Relaxed structures from a DFT study of Co on Ge's site at the 30° Shockley partial in Ge (Fd-3m)

They can include metastable forms and reference structures, such as a clean host or a free molecule. Learned potentials proposed many of the starting structures, and made any amorphous part.

The defect in the dipole's cell (CoGe575, charge -1, net moment 2 μB), relaxed in r2SCAN:
576
Lattice="21.4749 -19.7064 0.976 20.3655 19.7064 -0.8394 0 0 16.0607" pbc="T T T"
Ge 12.511 9.43 -0.342
Ge 28.774 10.247 -0.275
Ge 17.224 6.149 -0.165
Ge 26.499 6.957 -0.182
Ge 19.523 9.42 -0.152
Ge 26.474 9.407 -0.195
Ge 14.849 10.249 -0.221
Ge 14.868 12.722 -0.203
Ge 21.947 2.86 -0.05
Ge 17.28 3.69 -0.094
Ge 24.252 3.682 -0.074
Ge 24.192 6.137 -0.133
Ge 19.547 6.961 -0.134
Ge 21.845 10.235 -0.146
Ge 21.849 12.694 -0.117
Ge 17.21 13.531 -0.131
Ge 24.166 13.512 -0.143
Ge 17.263 15.996 -0.055
Ge 24.202 15.97 -0.077
Ge 19.609 16.81 -0.028
Ge 19.749 -0.416 0.088
Ge 15.2 0.406 0.074
Ge 22.049 0.403 0.067
Ge 12.935 -0.43 0.154
Ge 12.97 -2.901 0.288
Ge 26.895 -2.868 0.266
Ge 29.323 -6.954 0.419
Ge 31.678 -3.598 0.434
Ge 10.747 -6.305 0.463
Ge 31.649 -6.088 0.514
Ge 10.741 -3.898 0.46
Ge 8.411 -7.027 0.587
Ge 6.139 -2.897 0.703
Ge 33.989 -2.639 0.744
Ge 6.201 -0.41 0.878
Ge 3.944 0.427 0.976
Ge 41.281 -0.425 1.115
Ge 38.993 0.413 1.164
Ge 4.231 2.886 1.203
Ge 6.601 3.688 1.282
Co 34.269 -0.379 1.402
Ge 6.648 6.156 1.368
Ge 34.575 3.752 1.501
Ge 34.584 6.191 1.545
Ge 8.997 6.945 1.578
Ge 11.345 10.284 1.634
Ge 13.712 6.141 1.744
Ge 29.967 6.998 1.681
Ge 29.946 9.439 1.7
Ge 9.6 -0.654 1.795
Ge 11.435 2.811 1.753
Ge 32.299 2.896 1.753
Ge 13.755 3.674 1.831
Ge 27.673 6.145 1.812
Ge 16.039 6.966 1.825
Ge 16.025 9.432 1.799
Ge 18.356 10.244 1.85
Ge 25.315 10.225 1.821
Ge 25.312 12.675 1.845
Ge 18.461 2.864 1.938
Ge 25.427 2.862 1.934
Ge 20.774 3.681 1.945
Ge 27.723 3.69 1.872
Ge 20.715 6.138 1.883
Ge 23.029 6.954 1.875
Ge 23.003 9.409 1.858
Ge 18.367 12.708 1.877
Ge 20.696 13.521 1.899
Ge 25.563 0.405 2.026
Ge 20.745 15.98 1.971
Ge 23.07 16.805 1.955
Ge 16.289 -0.42 2.135
Ge 23.26 -0.418 2.063
Ge 30.152 -0.382 2.055
Ge 11.749 0.384 2.134
Ge 18.588 0.409 2.092
Ge 18.763 -16.819 2.192
Ge 21.083 -15.987 2.174
Ge 21.137 -13.528 2.25
Ge 21.07 -3.69 2.209
Ge 16.422 -2.876 2.225
Ge 23.383 -2.873 2.213
Ge 16.523 -12.692 2.308
Ge 23.463 -12.709 2.264
Ge 16.524 -10.242 2.334
Ge 23.48 -10.247 2.296
Ge 18.835 -9.421 2.293
Ge 25.809 -9.433 2.342
Ge 18.813 -6.966 2.279
Ge 25.799 -6.969 2.321
Ge 14.172 -6.168 2.348
Ge 21.126 -6.147 2.268
Ge 14.129 -3.713 2.292
Ge 28.094 -3.682 2.315
Ge 28.127 -6.147 2.399
Ge 9.581 -3.012 2.434
Ge 30.413 -2.821 2.372
Ge 30.493 -10.274 2.506
Ge 11.898 -9.466 2.461
Ge 11.882 -7.027 2.482
Ge 32.368 0.523 2.484
Ge 32.837 -6.932 2.555
Ge 7.255 -6.221 2.613
Ge 35.17 -6.091 2.742
Ge 7.276 -3.781 2.655
Ge 35.188 -3.591 2.766
Ge 7.577 0.374 2.802
Ge 37.572 -2.861 2.925
Ge 2.828 -0.428 2.977
Ge 0.544 0.417 3.035
Ge 37.792 -0.395 3.138
Ge 35.513 0.495 3.21
Ge 7.801 2.823 3.271
Ge 35.706 2.932 3.49
Ge 10.177 6.084 3.622
Ge 33.434 7.003 3.573
Ge 10.173 3.586 3.685
Ge 31.122 3.853 3.697
Ge 31.103 6.265 3.696
Ge 12.511 6.946 3.722
Ge 12.512 9.433 3.67
Ge 28.792 10.231 3.737
Ge 26.511 6.962 3.827
Ge 26.48 9.414 3.818
Ge 14.843 10.27 3.784
Ge 14.853 12.753 3.792
Ge 14.951 2.856 3.883
Ge 28.884 2.879 3.879
Ge 17.273 3.682 3.923
Ge 24.259 3.68 3.937
Ge 17.218 6.143 3.85
Ge 24.203 6.137 3.879
Ge 19.542 6.959 3.88
Ge 19.523 9.419 3.859
Ge 21.845 10.236 3.868
Ge 21.856 12.696 3.893
Ge 17.201 13.539 3.881
Ge 24.177 13.513 3.869
Ge 24.223 15.973 3.932
Ge 28.92 0.41 4.017
Ge 21.955 2.861 3.962
Ge 17.247 16.004 3.954
Ge 19.592 16.814 3.99
Ge 19.798 -0.414 4.089
Ge 26.651 -0.418 4.088
Ge 15.075 0.402 4.122
Ge 22.098 0.406 4.068
Ge 22.218 -16.817 4.172
Ge 17.645 -15.965 4.23
Ge 24.558 -15.988 4.196
Ge 17.595 -3.696 4.233
Ge 24.564 -3.696 4.245
Ge 19.898 -2.87 4.205
Ge 12.768 -0.456 4.232
Ge 17.675 -13.514 4.297
Ge 24.619 -13.526 4.275
Ge 19.988 -12.695 4.267
Ge 26.959 -12.714 4.34
Ge 19.995 -10.239 4.298
Ge 22.314 -9.424 4.3
Ge 15.345 -6.975 4.343
Ge 22.294 -6.966 4.285
Ge 17.65 -6.151 4.288
Ge 24.615 -6.154 4.312
Ge 12.971 -2.904 4.309
Ge 26.88 -2.866 4.282
Ge 13.068 -10.272 4.437
Ge 26.987 -10.243 4.364
Ge 15.367 -9.426 4.352
Ge 29.337 -6.943 4.435
Ge 29.326 -9.427 4.485
Ge 10.7 -6.177 4.486
Ge 31.673 -6.077 4.528
Ge 10.684 -3.713 4.492
Ge 31.689 -3.579 4.455
Ge 8.407 -7.027 4.602
Ge 6.184 -2.928 4.708
Ge 34.081 -2.816 4.836
Ge 6.399 -0.46 4.823
Ge 4.097 0.407 4.939
Ge 32.294 0.643 5.02
Ge 41.198 -0.419 5.152
Ge 38.9 0.425 5.213
Ge 4.254 2.876 5.206
Ge 34.457 -0.387 5.261
Ge 6.616 3.679 5.276
Ge 6.657 6.15 5.372
Ge 34.582 3.797 5.509
Ge 32.288 3.001 5.639
Ge 34.588 6.226 5.569
Ge 9.002 6.942 5.588
Ge 11.345 10.28 5.65
Ge 29.961 7.003 5.743
Ge 29.946 9.443 5.741
Ge 11.405 2.793 5.782
Ge 13.701 6.129 5.762
Ge 27.666 6.152 5.834
Ge 16.031 6.962 5.836
Ge 16.02 9.432 5.803
Ge 25.315 10.221 5.836
Ge 18.466 2.865 5.95
Ge 13.738 3.656 5.851
Ge 27.713 3.698 5.878
Ge 20.717 6.138 5.894
Ge 23.031 6.953 5.884
Ge 23.002 9.408 5.871
Ge 18.354 10.241 5.86
Ge 18.37 12.704 5.882
Ge 25.307 12.671 5.865
Ge 20.7 13.521 5.906
Ge 30.249 -0.365 5.971
Ge 25.42 2.865 5.957
Ge 20.777 3.682 5.956
Ge 20.753 15.981 5.974
Ge 23.081 16.808 5.958
Ge 16.326 -0.421 6.1
Ge 23.229 -0.418 6.113
Ge 18.617 0.41 6.074
Ge 25.52 0.409 6.09
Ge 18.75 -16.813 6.223
Ge 21.077 -15.985 6.197
Ge 21.067 -3.69 6.227
Ge 16.426 -2.877 6.232
Ge 23.378 -2.873 6.231
Ge 21.132 -13.525 6.268
Ge 16.532 -12.681 6.322
Ge 23.458 -12.703 6.283
Ge 23.481 -10.241 6.312
Ge 18.838 -9.416 6.311
Ge 18.811 -6.963 6.3
Ge 25.806 -6.96 6.336
Ge 21.124 -6.146 6.286
Ge 14.135 -3.716 6.313
Ge 28.104 -3.663 6.327
Ge 11.575 0.357 6.257
Ge 16.527 -10.233 6.351
Ge 11.898 -9.469 6.449
Ge 25.811 -9.426 6.36
Ge 11.886 -7.031 6.445
Ge 14.178 -6.17 6.356
Ge 28.137 -6.134 6.411
Ge 30.437 -2.805 6.392
Ge 30.494 -10.277 6.521
Ge 32.835 -6.938 6.579
Ge 7.248 -6.227 6.634
Ge 9.549 -3.003 6.583
Ge 7.254 -3.79 6.703
Ge 35.179 -6.141 6.788
Ge 35.213 -3.668 6.869
Ge 2.888 -0.423 6.926
Ge 7.394 0.411 6.924
Ge 37.579 -2.876 6.96
Ge 0.597 0.417 6.995
Ge 37.745 -0.408 7.232
Ge 9.53 -0.649 7.257
Ge 7.765 2.845 7.304
Ge 35.446 0.45 7.37
Ge 35.658 2.915 7.492
Ge 10.167 6.086 7.641
Ge 33.43 7.018 7.599
Ge 10.154 3.592 7.706
Ge 31.158 3.71 7.72
Ge 31.137 6.168 7.716
Ge 12.505 6.943 7.738
Ge 12.513 9.427 7.685
Ge 26.499 6.958 7.846
Ge 26.474 9.408 7.835
Ge 14.852 10.243 7.804
Ge 28.775 10.246 7.754
Ge 14.875 12.714 7.82
Ge 14.966 2.855 7.895
Ge 28.871 2.893 7.89
Ge 17.28 3.691 7.934
Ge 24.192 6.138 7.897
Ge 17.224 6.151 7.861
Ge 19.547 6.962 7.893
Ge 19.523 9.421 7.873
Ge 21.845 10.235 7.882
Ge 21.849 12.695 7.909
Ge 17.217 13.522 7.895
Ge 24.166 13.512 7.885
Ge 29.062 0.444 7.982
Ge 21.946 2.861 7.98
Ge 24.25 3.684 7.955
Ge 17.275 15.983 7.971
Ge 24.202 15.97 7.951
Ge 19.617 16.809 8.002
Ge 19.749 -0.415 8.119
Ge 26.759 -0.411 8.076
Ge 15.201 0.405 8.104
Ge 22.048 0.405 8.098
Ge 22.233 -16.818 8.181
Ge 24.572 -15.991 8.199
Ge 19.889 -2.87 8.222
Ge 12.936 -0.43 8.185
Ge 17.614 -15.98 8.253
Ge 17.661 -13.522 8.317
Ge 24.625 -13.529 8.282
Ge 19.979 -12.703 8.285
Ge 26.966 -12.723 8.35
Ge 19.994 -10.244 8.314
Ge 22.314 -9.425 8.316
Ge 22.298 -6.965 8.3
Ge 17.639 -6.148 8.306
Ge 24.621 -6.149 8.326
Ge 17.586 -3.692 8.25
Ge 24.568 -3.688 8.258
Ge 12.97 -2.902 8.318
Ge 26.891 -2.864 8.296
Ge 26.987 -10.25 8.377
Ge 15.361 -9.428 8.371
Ge 15.334 -6.978 8.363
Ge 13.049 -10.243 8.459
Ge 29.324 -9.431 8.499
Ge 29.329 -6.946 8.451
Ge 10.748 -6.307 8.494
Ge 10.741 -3.899 8.491
Ge 31.666 -3.59 8.488
Ge 8.411 -7.028 8.616
Ge 31.664 -6.087 8.55
Ge 6.14 -2.898 8.731
Ge 34.04 -2.829 8.887
Ge 6.2 -0.411 8.902
Ge 3.944 0.427 8.999
Ge 41.297 -0.425 9.137
Ge 39.016 0.418 9.193
Ge 4.232 2.885 9.233
Ge 6.601 3.686 9.311
Ge 34.269 -0.387 9.388
Ge 6.648 6.154 9.398
Ge 34.568 3.763 9.546
Ge 34.585 6.202 9.583
Ge 8.997 6.941 9.608
Ge 29.959 7.011 9.72
Ge 29.944 9.448 9.736
Ge 11.346 10.273 9.665
Ge 9.598 -0.654 9.824
Ge 11.435 2.81 9.783
Ge 32.263 2.993 9.77
Ge 13.712 6.138 9.773
Ge 27.668 6.153 9.846
Ge 16.028 9.425 9.827
Ge 13.755 3.672 9.861
Ge 27.715 3.699 9.905
Ge 20.714 6.14 9.913
Ge 16.041 6.962 9.853
Ge 23.029 6.955 9.905
Ge 23.002 9.41 9.888
Ge 18.358 10.239 9.878
Ge 25.315 10.225 9.852
Ge 18.372 12.7 9.906
Ge 25.312 12.676 9.875
Ge 20.699 13.518 9.928
Ge 18.46 2.866 9.968
Ge 25.421 2.866 9.966
Ge 20.774 3.682 9.976
Ge 20.75 15.977 10.002
Ge 23.074 16.805 9.984
Ge 23.253 -0.417 10.098
Ge 30.098 -0.392 10.07
Ge 18.589 0.411 10.124
Ge 25.552 0.409 10.063
Ge 18.765 -16.817 10.228
Ge 21.087 -15.987 10.205
Ge 21.067 -3.69 10.239
Ge 23.379 -2.872 10.243
Ge 16.289 -0.418 10.166
Ge 11.748 0.383 10.164
Ge 21.138 -13.528 10.28
Ge 16.525 -12.689 10.343
Ge 23.464 -12.709 10.295
Ge 23.48 -10.247 10.326
Ge 18.835 -9.421 10.325
Ge 18.812 -6.966 10.31
Ge 21.124 -6.147 10.298
Ge 14.129 -3.711 10.324
Ge 28.085 -3.679 10.347
Ge 16.422 -2.875 10.257
Ge 16.524 -10.239 10.367
Ge 25.809 -9.433 10.373
Ge 25.798 -6.968 10.351
Ge 14.172 -6.166 10.38
Ge 28.127 -6.146 10.431
Ge 30.407 -2.822 10.427
Ge 32.253 0.635 10.41
Ge 30.493 -10.278 10.537
Ge 11.897 -9.463 10.5
Ge 11.882 -7.024 10.517
Ge 9.581 -3.012 10.464
Ge 32.841 -6.947 10.594
Ge 7.255 -6.222 10.644
Ge 7.276 -3.782 10.685
Ge 35.191 -6.16 10.795
Ge 7.573 0.373 10.83
Ge 35.234 -3.694 10.876
Ge 37.606 -2.897 10.965
Ge 2.837 -0.429 11.003
Ge 0.557 0.414 11.062
Ge 37.899 -0.438 11.19
Ge 35.64 0.385 11.317
Ge 7.8 2.822 11.301
Ge 35.7 2.871 11.498
Ge 33.437 6.995 11.618
Ge 10.172 3.583 11.715
Ge 31.11 3.873 11.748
Ge 10.176 6.08 11.652
Ge 31.097 6.281 11.737
Ge 12.513 9.424 11.703
Ge 12.511 6.94 11.752
Ge 14.851 10.242 11.821
Ge 28.79 10.232 11.775
Ge 14.869 12.713 11.844
Ge 14.951 2.856 11.914
Ge 28.877 2.886 11.91
Ge 17.217 6.144 11.882
Ge 24.201 6.138 11.912
Ge 19.541 6.959 11.912
Ge 26.509 6.965 11.862
Ge 19.523 9.419 11.892
Ge 26.478 9.416 11.851
Ge 21.845 10.236 11.899
Ge 21.856 12.695 11.925
Ge 17.211 13.517 11.916
Ge 24.177 13.513 11.9
Ge 21.954 2.863 11.995
Ge 17.273 3.683 11.954
Ge 24.259 3.682 11.972
Ge 17.262 15.977 12.002
Ge 24.223 15.972 11.964
Ge 19.601 16.806 12.024
Ge 19.797 -0.412 12.123
Ge 26.65 -0.415 12.12
Ge 22.097 0.407 12.103
Ge 28.919 0.416 12.053
Ge 22.22 -16.819 12.203
Ge 24.559 -15.989 12.226
Ge 19.897 -2.869 12.236
Ge 15.075 0.403 12.153
Ge 17.634 -15.987 12.264
Ge 17.67 -13.529 12.329
Ge 24.619 -13.527 12.305
Ge 19.984 -12.705 12.298
Ge 19.992 -10.246 12.328
Ge 22.311 -9.428 12.33
Ge 22.291 -6.969 12.315
Ge 17.65 -6.151 12.32
Ge 24.613 -6.155 12.342
Ge 17.595 -3.696 12.264
Ge 24.558 -3.696 12.273
Ge 12.97 -2.903 12.34
Ge 26.872 -2.866 12.314
Ge 12.767 -0.455 12.263
Ge 26.958 -12.716 12.371
Ge 26.985 -10.246 12.395
Ge 15.367 -9.426 12.386
Ge 15.345 -6.975 12.375
Ge 13.071 -10.277 12.474
Ge 29.324 -9.431 12.515
Ge 29.334 -6.948 12.465
Ge 10.698 -6.173 12.519
Ge 10.682 -3.71 12.523
Ge 31.69 -3.596 12.497
Ge 8.406 -7.025 12.636
Ge 31.672 -6.09 12.561
Ge 6.184 -2.928 12.739
Ge 34.083 -2.85 12.882
Ge 6.398 -0.46 12.855
Ge 4.096 0.405 12.972
Ge 32.346 0.613 12.982
Ge 41.237 -0.428 13.19
Ge 4.254 2.875 13.237
Ge 34.499 -0.432 13.33
Ge 38.958 0.412 13.256
Ge 6.615 3.677 13.306
Ge 6.656 6.148 13.402
Ge 34.603 3.734 13.549
Ge 34.599 6.18 13.6
Ge 9.001 6.939 13.618
Ge 32.3 2.967 13.655
Ge 11.343 10.273 13.68
Ge 11.404 2.793 13.814
Ge 13.701 6.128 13.795
Ge 29.963 7 13.789
Ge 16.023 9.425 13.845
Ge 29.947 9.44 13.778
Ge 13.738 3.655 13.882
Ge 27.717 3.697 13.917
Ge 20.716 6.139 13.926
Ge 27.666 6.151 13.867
Ge 16.032 6.957 13.872
Ge 23.03 6.954 13.917
Ge 23.001 9.408 13.903
Ge 18.356 10.238 13.896
Ge 25.313 10.222 13.869
Ge 18.372 12.7 13.924
Ge 25.306 12.672 13.897
Ge 20.701 13.518 13.941
Ge 30.284 -0.374 13.978
Ge 18.465 2.865 13.982
Ge 25.423 2.864 13.99
Ge 20.777 3.682 13.989
Ge 20.756 15.978 14.012
Ge 23.082 16.807 13.992
Ge 16.325 -0.421 14.131
Ge 23.235 -0.418 14.146
Ge 18.615 0.41 14.106
Ge 25.53 0.408 14.128
Ge 21.077 -15.987 14.227
Ge 18.754 -16.821 14.255
Ge 21.132 -13.529 14.299
Ge 23.458 -12.705 14.313
Ge 23.479 -10.243 14.342
Ge 18.836 -9.422 14.342
Ge 18.81 -6.967 14.33
Ge 21.123 -6.148 14.317
Ge 14.134 -3.715 14.344
Ge 21.066 -3.691 14.257
Ge 16.426 -2.877 14.263
Ge 23.378 -2.874 14.263
Ge 11.574 0.357 14.288
Ge 16.531 -12.693 14.353
Ge 16.526 -10.242 14.382
Ge 25.81 -9.428 14.39
Ge 25.804 -6.963 14.364
Ge 14.177 -6.169 14.387
Ge 28.134 -6.137 14.44
Ge 28.098 -3.666 14.351
Ge 30.429 -2.816 14.424
Ge 11.897 -9.468 14.48
Ge 11.886 -7.031 14.476
Ge 30.492 -10.281 14.552
Ge 32.833 -6.948 14.614
Ge 9.548 -3 14.615
Ge 7.247 -6.225 14.667
Ge 7.253 -3.788 14.736
Ge 35.179 -6.158 14.816
Ge 35.198 -3.696 14.924
Ge 37.571 -2.887 14.984
Ge 2.893 -0.424 14.966
Ge 0.604 0.414 15.04
Ge 7.392 0.412 14.957
Ge 37.757 -0.416 15.233
Ge 9.529 -0.648 15.29
Ge 7.764 2.846 15.335
Ge 35.434 0.302 15.532
Ge 35.663 2.813 15.535
Ge 33.437 7.003 15.621
Ge 10.154 3.593 15.738
Ge 10.167 6.087 15.672
Ge 31.152 6.132 15.747
Ge 31.189 3.66 15.766
Ge 12.505 6.945 15.77
Ge 14.966 2.855 15.926
Ge 28.887 2.883 15.919
Ge 29.109 0.437 16.017
Ge 26.791 -0.413 16.106
Ge 22.232 -16.82 16.212
Ge 24.57 -15.993 16.23
Ge 17.595 -15.999 16.282
Ge 17.658 -13.538 16.348
Ge 24.624 -13.531 16.313
Ge 19.976 -12.71 16.316
Ge 19.992 -10.249 16.344
Ge 22.312 -9.427 16.347
Ge 22.298 -6.967 16.33
Ge 17.639 -6.15 16.336
Ge 17.586 -3.694 16.281
Ge 24.571 -3.689 16.288
Ge 19.889 -2.872 16.252
Ge 26.963 -12.726 16.38
Ge 26.984 -10.255 16.407
Ge 15.36 -9.432 16.399
Ge 15.333 -6.981 16.392
Ge 24.621 -6.15 16.356
Ge 13.051 -10.255 16.482
Ge 29.319 -9.436 16.528
